Relaxed crystal structures

Fe2Mo3O12 (R32), relaxed in r2SCAN+U:
{"group": "R32", "cell": {"a": 8.599, "c": 13.38}, "sites": [["Fe", "6c", 0, 0, 0.1912], ["Mo", "9d", 0.2639, 0, 0], ["O", "18f", 0.0965, 0.8889, 0.0933], ["O", "18f", 0.4624, 0.1648, 0.0571]]}

FeAl3O6 (Pc), relaxed in r2SCAN+U:
{"group": "Pc", "cell": {"a": 7.128, "b": 4.835, "c": 5.194, "beta": 84.44}, "sites": [["Fe", "2a", 0.354, 0.7479, 0.708], ["Al", "2a", 0.8499, 0.7479, 0.6955], ["Al", "2a", 0.1395, 0.7518, 0.2942], ["Al", "2a", 0.6509, 0.7511, 0.2851], ["O", "2a", 0.2319, 0.4451, 0.5025], ["O", "2a", 0.4019, 0.8821, 0.3273], ["O", "2a", 0.0854, 0.9138, 0.6373], ["O", "2a", 0.7444, 0.0553, 0.4867], ["O", "2a", 0.6062, 0.5899, 0.6383], ["O", "2a", 0.9, 0.5971, 0.3383]]}
